Relaxed crystal structures

CrTiO4 (I41/a), relaxed in r2SCAN+U:
{"group": "I4_1/a", "origin": 2, "cell": {"a": 9.001, "c": 5.898}, "sites": [["Cr", "8c", 0, 0, 0], ["Ti", "8d", 0, 0, 0.5], ["O", "16f", 0.1493, 0.1474, 1.003], ["O", "16f", 0.1517, 0.1539, 0.497]]}

Y2TiVO6 (P21/c), relaxed in r2SCAN+U:
{"group": "P2_1/n", "cell": {"a": 5.304, "b": 5.648, "c": 7.661, "beta": 90.72}, "sites": [["Y", "4e", 0.9805, 0.0692, 0.2519], ["Ti", "2c", 0, 0.5, 0], ["V", "2b", 0.5, 0, 0], ["O", "4e", 0.1186, 0.4531, 0.242], ["O", "4e", 0.6991, 0.3142, 0.0556], ["O", "4e", 0.6809, 0.2938, 0.4365]]}

CrTiO4 (Pna21), relaxed in r2SCAN+U:
{"group": "Pna2_1", "cell": {"a": 5.435, "b": 8.902, "c": 4.891}, "sites": [["Cr", "4a", 0.4072, 0.123, 0.25], ["Ti", "4a", 0.4167, 0.6282, 0.2496], ["O", "4a", 0.6417, 0.2596, 0.4179], ["O", "4a", 0.6194, 0.9895, 0.0905], ["O", "4a", 0.6275, 0.7618, 0.425], ["O", "4a", 0.6333, 0.4892, 0.0883]]}

CaYTi2O6 (P21), relaxed in r2SCAN+U:
{"group": "P2_1", "cell": {"a": 5.35, "b": 5.574, "c": 7.656, "beta": 89.34}, "sites": [["Y", "2a", 0.7331, 0.062, -0.0007], ["Ca", "2a", 0.7638, 0.939, 0.5017], ["Ti", "2a", 0.7538, 0.4969, 0.7479], ["Ti", "2a", 0.2451, -0.0038, 0.7444], ["O", "2a", 0.8576, 0.4617, 0.0005], ["O", "2a", 0.659, 0.5218, 0.4971], ["O", "2a", 0.4474, 0.2881, 0.8099], ["O", "2a", 0.0647, 0.6948, 0.7106], ["O", "2a", 0.4556, 0.3001, 0.1903], ["O", "2a", 0.0473, 0.6853, 0.2922]]}

Cr2TiO6 (P21), relaxed in r2SCAN+U:
{"group": "P2_1", "cell": {"a": 5.353, "b": 4.481, "c": 7.383, "beta": 94.08}, "sites": [["Ti", "2a", 0.0903, 0, 0.8331], ["Cr", "2a", 0.4174, 0.9955, 0.1703], ["Cr", "2a", 0.7464, 0.9884, 0.5033], ["O", "2a", 0.8778, 0.2989, 0.932], ["O", "2a", 0.2887, 0.6805, 0.7284], ["O", "2a", 0.2192, 0.2891, 0.2672], ["O", "2a", 0.6118, 0.6932, 0.0651], ["O", "2a", 0.548, 0.2885, 0.6001], ["O", "2a", 0.9507, 0.6875, 0.4029]]}

CrTiO4 (Cc), relaxed in r2SCAN+U:
{"group": "Cc", "cell": {"a": 8.878, "b": 9.814, "c": 7.006, "beta": 129.27}, "sites": [["Cr", "4a", 0.082, -0.0029, 0.157], ["Cr", "4a", 0.927, 0.2505, 0.351], ["Ti", "4a", 0.5842, 0.0008, 0.1737], ["Ti", "4a", 0.4157, 0.2525, 0.3366], ["O", "4a", 0.0548, 0.081, 0.3818], ["O", "4a", 0.3237, 0.9161, 0.3783], ["O", "4a", 0.5576, 0.0852, 0.3896], ["O", "4a", 0.8295, 0.9182, 0.3907], ["O", "4a", 0.9461, 0.3317, 0.1289], ["O", "4a", 0.6748, 0.1695, 0.1211], ["O", "4a", 0.445, 0.3335, 0.1178], ["O", "4a", 0.1773, 0.1646, 0.1262]]}

CrTiO4 (Cc), relaxed in r2SCAN+U:
{"group": "Cc", "cell": {"a": 11.779, "b": 9.031, "c": 5.377, "beta": 123.02}, "sites": [["Cr", "4a", 0.998, 0.1161, 0.992], ["Cr", "4a", 0.249, 0.1222, 0.0033], ["Ti", "4a", 0.4955, 0.1282, 0.0035], ["Ti", "4a", 0.7402, 0.1322, -0.02], ["O", "4a", 0.0715, 0.2712, 0.2977], ["O", "4a", 0.9255, 0.9746, 0.6966], ["O", "4a", 0.3255, 0.276, 0.2974], ["O", "4a", 0.1733, 0.9755, 0.702], ["O", "4a", 0.5758, 0.2828, 0.3126], ["O", "4a", 0.4216, 0.9726, 0.6981], ["O", "4a", 0.8226, 0.277, 0.3022], ["O", "4a", 0.6717, 0.9714, 0.6921]]}

Cr3Ti5O16 (Cm), relaxed in r2SCAN+U:
{"group": "Cm", "cell": {"a": 13.409, "b": 6.398, "c": 6.441, "beta": 118.42}, "sites": [["Cr", "2a", 0, 0, 0], ["Cr", "2a", 0.1271, 0, 0.6052], ["Cr", "2a", 0.3746, 0, 0.8594], ["Ti", "2a", 0.2465, 0, 0.2181], ["Ti", "2a", 0.4983, 0, 0.4827], ["Ti", "2a", 0.6204, 0, 0.1073], ["Ti", "2a", 0.7505, 0, 0.7507], ["Ti", "2a", 0.8744, 0, 0.3843], ["O", "2a", 0.0009, 0, 0.283], ["O", "2a", 0.0027, 0, 0.6864], ["O", "2a", 0.2452, 0, 0.5419], ["O", "2a", 0.2509, 0, 0.9276], ["O", "2a", 0.4964, 0, 0.7893], ["O", "2a", 0.4976, 0, 0.1809], ["O", "2a", 0.7476, 0, 0.4342], ["O", "2a", 0.75, 0, 0.0436], ["O", "4b", 0.1225, 0.1948, 0.1085], ["O", "4b", 0.1235, 0.3001, 0.6134], ["O", "4b", 0.3731, 0.1964, 0.3616], ["O", "4b", 0.3754, 0.2989, 0.8607]]}

CrTiO4 (Cc), relaxed in HSE06:
{"group": "Cc", "cell": {"a": 8.873, "b": 9.784, "c": 6.95, "beta": 129.59}, "sites": [["Cr", "4a", 0.082, -0.0017, 0.157], ["Cr", "4a", 0.9147, 0.2458, 0.3381], ["Ti", "4a", 0.5789, -0.0023, 0.1702], ["Ti", "4a", 0.4137, 0.253, 0.3323], ["O", "4a", 0.0485, 0.0778, 0.3733], ["O", "4a", 0.3207, 0.919, 0.3713], ["O", "4a", 0.5575, 0.0861, 0.386], ["O", "4a", 0.8287, 0.9176, 0.3859], ["O", "4a", 0.9481, 0.3316, 0.1307], ["O", "4a", 0.6746, 0.1708, 0.1207], ["O", "4a", 0.4467, 0.3319, 0.1143], ["O", "4a", 0.1774, 0.1652, 0.1263]]}

CrTiO4 (I-4), relaxed in r2SCAN+U:
{"group": "I-4", "cell": {"a": 9.013, "c": 5.902}, "sites": [["Cr", "8g", 0.0054, 0.2432, 0.1229], ["Ti", "8g", 0.0077, 0.2564, 0.6134], ["O", "8g", 0.0952, 0.8484, 0.3706], ["O", "8g", 0.0961, 0.3481, 0.8775], ["O", "8g", 0.1011, 0.8508, 0.8781], ["O", "8g", 0.1044, 0.3499, 0.3707]]}
